Relaxed structures from a DFT study of the ligand transfer F* + SiHCl(CH3)2 → Cl* + SiHF(CH3)2, which hands Cl to a top Zr atom (originally bonded to 6 F) on β-ZrF4(100)

They can include metastable forms and reference structures, such as a clean host or a free molecule. Learned potentials proposed many of the starting structures, and made any amorphous part.

A slab (C2ClF128H7SiZr32), relaxed in r2SCAN+rVV10 with the first 54 atoms held:
171
Lattice="12.5928 0 0 3.1541 12.1914 0 0 0 30" pbc="T T F"
F 8.293 0.229 6.013
F 3.203 1.425 6
F 3.574 6.325 6.014
F 11.076 7.521 6
F 10.513 4.226 6.604
F 6.764 6.041 6.618
F 5.794 10.322 6.604
F 14.638 12.137 6.617
F 1.495 4.386 6.896
F 9.369 10.482 6.896
F 5.878 0.895 7.079
F 13.751 6.991 7.079
F 4.005 3.724 7.285
F 11.879 9.819 7.285
Zr 4.113 1.719 7.613
Zr 2.83 5.574 7.57
Zr 11.987 7.815 7.613
Zr 10.704 11.67 7.57
F 10.845 2.102 8.087
F 6.126 8.197 8.088
F 8.74 5.354 8.188
F 4.021 11.45 8.188
F 11.486 5.972 8.32
F 6.767 12.068 8.32
F 4.787 5.819 8.4
F 12.66 11.915 8.4
Zr 11.532 0.152 8.48
Zr 10.416 4.125 8.471
Zr 6.812 6.248 8.48
Zr 5.697 10.221 8.471
F 7.436 0.999 9.049
F 2.662 2.151 9
F 2.717 7.094 9.049
F 10.536 8.247 9.001
F 0.376 1.393 9.327
F 5.309 2.244 9.284
F 8.855 3.015 9.265
F 12.305 3.808 9.312
F 6.688 4.335 9.289
F 8.249 7.488 9.327
F 13.182 8.34 9.285
F 4.135 9.111 9.265
F 7.586 9.904 9.312
F 14.561 10.431 9.289
F 2.225 4.56 9.396
F 10.1 10.656 9.396
F 10.72 0.757 10.428
Zr 7.088 2.545 10.386
Zr 1.327 2.974 10.4
F 10.132 5.055 10.414
F 6.001 6.853 10.428
Zr 2.369 8.641 10.386
Zr 9.201 9.069 10.4
F 5.413 11.15 10.414
F 6.205 0.959 11.448
F 14.084 7.045 11.433
F 9.703 7.287 11.447
F 1.833 1.195 11.451
F 8.64 1.643 11.489
F 3.096 3.347 11.493
F 8.029 4.053 11.46
F 13.398 4.639 11.545
F 3.92 7.738 11.487
F 10.963 9.434 11.495
F 3.311 10.151 11.46
F 8.664 10.744 11.532
F 12.281 2.461 11.568
F 5.623 3.473 11.56
F 7.56 8.557 11.562
F 13.501 9.572 11.558
Zr 9.381 5.389 12.343
Zr 4.661 11.487 12.347
F 12.21 0.097 12.364
Zr 10.608 1.463 12.367
F 10.29 3.485 12.393
F 7.494 6.193 12.363
Zr 5.885 7.562 12.366
F 5.572 9.586 12.388
F 12.962 11.781 12.744
F 5.095 5.683 12.758
F 11.39 5.683 12.768
F 6.665 11.784 12.782
F 2.694 5.189 13.144
F 12.475 7.885 13.135
F 10.559 11.266 13.114
F 4.608 1.788 13.181
Zr 4.3 3.816 13.176
Zr 13.403 5.995 13.152
Zr 12.174 9.914 13.175
Zr 8.68 12.077 13.156
F 1.492 0.656 13.972
F 6.913 1.239 13.978
F 9.295 1.777 13.979
F 2.641 2.854 14.02
F 13.07 4.062 14.045
F 8.614 4.33 14.022
F 9.385 6.75 13.959
F 2.181 7.377 13.957
F 4.573 7.889 13.973
F 8.369 10.129 14.02
F 3.895 10.429 14.021
F 11.802 1.853 14.095
F 6.23 3.643 14.069
F 7.084 7.96 14.071
F 10.549 8.932 14.062
F 14.082 9.757 14.085
F 4.882 0.161 15.103
Zr 0.972 2.326 15.138
Zr 7.816 2.71 15.118
F 4.177 4.591 15.118
F 12.746 6.312 15.088
Zr 8.848 8.399 15.13
Zr 3.097 8.827 15.131
F 12.018 10.726 15.101
F 9.605 3.178 16.084
F 4.874 9.244 16.116
F 8.244 0.953 16.247
F 2.656 1.496 16.18
F 6.046 2.198 16.196
F 8.065 6.753 16.191
F 3.502 7.024 16.188
F 10.461 7.557 16.238
F 13.941 8.314 16.232
F 0.309 0.697 16.309
F 1.894 3.904 16.254
F 9.74 10.001 16.251
F 12.179 3.054 16.475
F 7.397 4.204 16.536
F 7.441 9.134 16.458
F 2.681 10.359 16.502
Zr 4.491 1.103 17.039
Zr 12.365 7.212 17.036
Zr 3.35 5.134 17.055
F 11.455 5.355 17.069
Zr 11.211 11.218 17.058
F 6.711 11.452 17.12
F 5.403 5.702 17.209
F 13.266 11.653 17.217
F 11.947 9.271 17.344
F 4.113 3.199 17.378
F 14.085 6.057 17.428
F 9.356 12.161 17.447
Zr 10.646 3.579 17.907
Zr 7.325 5.736 17.907
Zr 5.998 9.583 17.935
Zr 15.186 11.864 17.933
F 11.208 1.53 18.211
F 9.28 5.313 18.207
F 4.488 11.066 18.2
F 7.025 7.646 18.444
F 4.584 8.493 18.623
F 9.039 2.851 18.658
F 4.212 1.092 18.91
F 3.454 5.214 18.929
F 12.146 7.169 18.901
F 11.299 11.279 18.93
H 0.689 0.955 19.219
F 11.75 3.961 19.399
F 6.83 4.938 19.532
F 6.932 10.133 19.486
F 14.706 10.999 19.532
H 2.891 2.719 20.203
H 1.368 3.643 20.278
Si 0.994 1.248 20.698
C 1.938 2.829 20.723
H 5.978 11.827 20.888
H 4.418 11.058 21.25
C 5.012 11.964 21.377
Cl 11.738 1.465 21.55
H 2.15 3.098 21.761
H 5.185 12.109 22.446

A slab (C2ClF128H7SiZr32), relaxed in r2SCAN+rVV10 with the first 54 atoms held:
171
Lattice="12.5928 0 0 3.1541 12.1914 0 0 0 30" pbc="T T F"
F 8.293 0.229 6.013
F 3.203 1.425 6
F 3.574 6.325 6.014
F 11.076 7.521 6
F 10.513 4.226 6.604
F 6.764 6.041 6.618
F 5.794 10.322 6.604
F 14.638 12.137 6.617
F 1.495 4.386 6.896
F 9.369 10.482 6.896
F 5.878 0.895 7.079
F 13.751 6.991 7.079
F 4.005 3.724 7.285
F 11.879 9.819 7.285
Zr 4.113 1.719 7.613
Zr 2.83 5.574 7.57
Zr 11.987 7.815 7.613
Zr 10.704 11.67 7.57
F 10.845 2.102 8.087
F 6.126 8.197 8.088
F 8.74 5.354 8.188
F 4.021 11.45 8.188
F 11.486 5.972 8.32
F 6.767 12.068 8.32
F 4.787 5.819 8.4
F 12.66 11.915 8.4
Zr 11.532 0.152 8.48
Zr 10.416 4.125 8.471
Zr 6.812 6.248 8.48
Zr 5.697 10.221 8.471
F 7.436 0.999 9.049
F 2.662 2.151 9
F 2.717 7.094 9.049
F 10.536 8.247 9.001
F 0.376 1.393 9.327
F 5.309 2.244 9.284
F 8.855 3.015 9.265
F 12.305 3.808 9.312
F 6.688 4.335 9.289
F 8.249 7.488 9.327
F 13.182 8.34 9.285
F 4.135 9.111 9.265
F 7.586 9.904 9.312
F 14.561 10.431 9.289
F 2.225 4.56 9.396
F 10.1 10.656 9.396
F 10.72 0.757 10.428
Zr 7.088 2.545 10.386
Zr 1.327 2.974 10.4
F 10.132 5.055 10.414
F 6.001 6.853 10.428
Zr 2.369 8.641 10.386
Zr 9.201 9.069 10.4
F 5.413 11.15 10.414
F 1.835 1.195 11.443
F 14.084 7.046 11.433
F 9.701 7.286 11.449
F 6.212 0.964 11.465
F 8.642 1.645 11.489
F 3.099 3.348 11.491
F 8.028 4.055 11.458
F 13.4 4.642 11.543
F 3.921 7.736 11.487
F 10.963 9.43 11.497
F 3.311 10.149 11.461
F 8.667 10.745 11.536
F 12.281 2.462 11.565
F 5.622 3.476 11.559
F 7.559 8.559 11.56
F 13.499 9.573 11.559
Zr 9.38 5.387 12.345
Zr 4.66 11.489 12.343
F 12.208 0.097 12.358
Zr 10.607 1.463 12.366
F 10.288 3.485 12.393
F 7.495 6.195 12.363
Zr 5.886 7.563 12.366
F 5.571 9.587 12.387
F 12.961 11.781 12.746
F 5.101 5.684 12.764
F 11.389 5.685 12.767
F 6.666 11.782 12.778
F 2.698 5.194 13.142
Zr 13.405 5.997 13.15
F 12.477 7.884 13.136
F 10.559 11.258 13.117
F 4.613 1.786 13.191
Zr 4.304 3.816 13.175
Zr 12.173 9.913 13.176
Zr 8.677 12.072 13.169
F 1.493 0.668 13.949
F 6.912 1.21 14.019
F 9.289 1.775 13.979
F 2.639 2.863 14.003
F 13.065 4.064 14.034
F 8.608 4.324 14.021
F 9.382 6.746 13.963
F 2.18 7.38 13.959
F 4.574 7.894 13.972
F 8.376 10.125 14.027
F 3.895 10.435 14.022
F 11.799 1.863 14.083
F 6.236 3.623 14.071
F 7.085 7.966 14.071
F 10.555 8.923 14.073
F 14.081 9.757 14.085
F 4.85 0.148 15.113
Zr 0.974 2.335 15.125
Zr 7.821 2.703 15.129
F 4.189 4.593 15.117
F 12.744 6.305 15.091
Zr 8.847 8.393 15.136
Zr 3.099 8.83 15.131
F 12.024 10.73 15.109
F 2.656 1.487 16.144
F 9.612 3.196 16.075
F 4.873 9.257 16.118
F 0.272 0.667 16.226
F 6.055 2.186 16.212
F 1.897 3.922 16.225
F 8.038 6.761 16.188
F 3.509 7.022 16.18
F 10.457 7.519 16.244
F 13.939 8.31 16.23
F 8.286 0.951 16.276
F 9.753 9.966 16.257
F 12.189 3.045 16.474
F 7.395 4.208 16.536
F 7.438 9.161 16.465
F 15.259 10.355 16.501
Zr 12.37 7.208 17.037
Zr 4.489 1.106 17.055
Zr 3.352 5.134 17.051
F 11.5 5.333 17.114
Zr 11.21 11.206 17.061
F 5.404 5.698 17.239
F 6.678 11.479 17.233
F 11.937 9.251 17.346
F 13.272 11.562 17.306
F 4.096 3.192 17.356
F 14.1 6.064 17.43
F 9.357 12.128 17.382
Zr 10.637 3.578 17.91
Zr 7.335 5.732 17.915
Zr 15.212 11.906 17.9
Zr 5.991 9.541 17.953
F 11.091 1.52 18.126
F 9.299 5.349 18.188
F 4.412 10.928 18.234
F 7.096 7.653 18.46
F 8.983 2.912 18.632
F 4.622 8.348 18.568
F 4.466 1.156 18.942
Cl 1.29 1.587 18.888
F 3.432 5.168 18.932
F 12.182 7.172 18.909
F 11.24 11.244 18.938
F 11.656 3.889 19.481
F 6.85 4.969 19.562
F 6.798 10.105 19.569
F 14.83 11.432 19.685
Si 1.301 1.673 21.046
H 3.161 3.275 20.984
H 1.597 4.106 20.96
H 3.173 0.09 21.133
H 4.778 11.441 21.303
H 12.455 1.674 21.379
C 2.149 3.271 21.393
C 2.18 0.145 21.582
H 2.215 3.428 22.473
H 2.293 0.148 22.67

A slab (C2ClF128H7SiZr32), relaxed in r2SCAN+rVV10 with the first 54 atoms held:
171
Lattice="12.5928 0 0 3.1541 12.1914 0 0 0 30" pbc="T T F"
F 8.293 0.229 6.013
F 3.203 1.425 6
F 3.574 6.325 6.014
F 11.076 7.521 6
F 10.513 4.226 6.604
F 6.764 6.041 6.618
F 5.794 10.322 6.604
F 14.638 12.137 6.617
F 1.495 4.386 6.896
F 9.369 10.482 6.896
F 5.878 0.895 7.079
F 13.751 6.991 7.079
F 4.005 3.724 7.285
F 11.879 9.819 7.285
Zr 4.113 1.719 7.613
Zr 2.83 5.574 7.57
Zr 11.987 7.815 7.613
Zr 10.704 11.67 7.57
F 10.845 2.102 8.087
F 6.126 8.197 8.088
F 8.74 5.354 8.188
F 4.021 11.45 8.188
F 11.486 5.972 8.32
F 6.767 12.068 8.32
F 4.787 5.819 8.4
F 12.66 11.915 8.4
Zr 11.532 0.152 8.48
Zr 10.416 4.125 8.471
Zr 6.812 6.248 8.48
Zr 5.697 10.221 8.471
F 7.436 0.999 9.049
F 2.662 2.151 9
F 2.717 7.094 9.049
F 10.536 8.247 9.001
F 0.376 1.393 9.327
F 5.309 2.244 9.284
F 8.855 3.015 9.265
F 12.305 3.808 9.312
F 6.688 4.335 9.289
F 8.249 7.488 9.327
F 13.182 8.34 9.285
F 4.135 9.111 9.265
F 7.586 9.904 9.312
F 14.561 10.431 9.289
F 2.225 4.56 9.396
F 10.1 10.656 9.396
F 10.72 0.757 10.428
Zr 7.088 2.545 10.386
Zr 1.327 2.974 10.4
F 10.132 5.055 10.414
F 6.001 6.853 10.428
Zr 2.369 8.641 10.386
Zr 9.201 9.069 10.4
F 5.413 11.15 10.414
F 1.833 1.194 11.446
F 14.085 7.045 11.432
F 9.701 7.287 11.449
F 6.211 0.963 11.462
F 8.642 1.645 11.488
F 3.097 3.347 11.493
F 8.028 4.055 11.456
F 13.399 4.641 11.544
F 3.921 7.738 11.487
F 10.964 9.431 11.496
F 3.311 10.151 11.461
F 8.666 10.745 11.535
F 12.281 2.461 11.567
F 5.623 3.475 11.56
F 7.559 8.559 11.559
F 13.501 9.573 11.558
Zr 9.38 5.387 12.344
Zr 4.66 11.488 12.345
F 12.208 0.097 12.364
Zr 10.607 1.463 12.366
F 10.289 3.485 12.394
F 7.494 6.195 12.362
Zr 5.885 7.563 12.366
F 5.57 9.587 12.389
F 12.961 11.781 12.743
F 5.1 5.684 12.764
F 11.389 5.684 12.766
F 6.665 11.782 12.779
F 2.696 5.191 13.142
F 12.478 7.885 13.134
F 10.559 11.259 13.116
F 4.611 1.787 13.188
Zr 4.303 3.817 13.176
Zr 13.405 5.997 13.15
Zr 12.174 9.914 13.175
Zr 8.676 12.073 13.166
F 1.493 0.665 13.959
F 6.911 1.213 14.013
F 9.289 1.773 13.976
F 2.641 2.86 14.012
F 13.066 4.063 14.039
F 8.604 4.326 14.015
F 9.384 6.746 13.961
F 2.18 7.377 13.961
F 4.573 7.893 13.974
F 8.377 10.125 14.024
F 3.896 10.434 14.025
F 11.799 1.862 14.09
F 6.232 3.625 14.07
F 7.084 7.966 14.069
F 10.558 8.924 14.072
F 14.083 9.757 14.085
F 4.85 0.151 15.11
Zr 0.975 2.334 15.129
Zr 7.818 2.703 15.125
F 4.185 4.593 15.118
F 12.742 6.308 15.088
Zr 8.849 8.393 15.133
Zr 3.099 8.828 15.133
F 12.025 10.733 15.105
F 9.614 3.202 16.06
F 4.876 9.251 16.119
F 2.647 1.491 16.166
F 6.057 2.185 16.21
F 1.892 3.921 16.232
F 8.039 6.76 16.183
F 3.507 7.024 16.187
F 10.456 7.524 16.243
F 13.937 8.314 16.229
F 0.278 0.672 16.25
F 8.286 0.955 16.27
F 9.754 9.971 16.253
F 12.191 3.038 16.489
F 7.393 4.208 16.528
F 7.44 9.16 16.457
F 15.269 10.353 16.512
Zr 12.367 7.209 17.035
Zr 4.488 1.106 17.054
Zr 3.348 5.132 17.058
F 11.498 5.332 17.101
Zr 11.213 11.21 17.057
F 5.4 5.694 17.241
F 6.672 11.477 17.209
F 11.939 9.257 17.343
F 13.28 11.576 17.286
F 4.1 3.191 17.357
F 14.094 6.068 17.431
F 9.36 12.129 17.385
Zr 10.629 3.579 17.9
Zr 7.333 5.73 17.91
Zr 5.997 9.547 17.945
Zr 15.213 11.902 17.91
F 11.097 1.521 18.153
F 9.297 5.346 18.174
F 4.423 10.943 18.246
F 7.084 7.649 18.446
F 8.97 2.903 18.604
F 4.624 8.375 18.59
F 4.44 1.131 18.937
F 3.426 5.167 18.934
F 12.161 7.18 18.904
F 11.262 11.262 18.934
Cl 1.254 1.573 19.015
F 11.6 3.934 19.49
F 6.873 10.097 19.531
F 6.867 4.974 19.563
F 14.795 11.373 19.676
H 6.188 11.822 21.07
Si 1.356 1.429 21.171
H 4.546 11.167 21.213
H 11.559 0.942 21.478
H 2.286 2.542 21.454
H 11.863 2.691 21.514
C 5.217 11.962 21.544
C 12.247 1.718 21.817
H 5.344 11.867 22.626
H 12.28 1.685 22.91
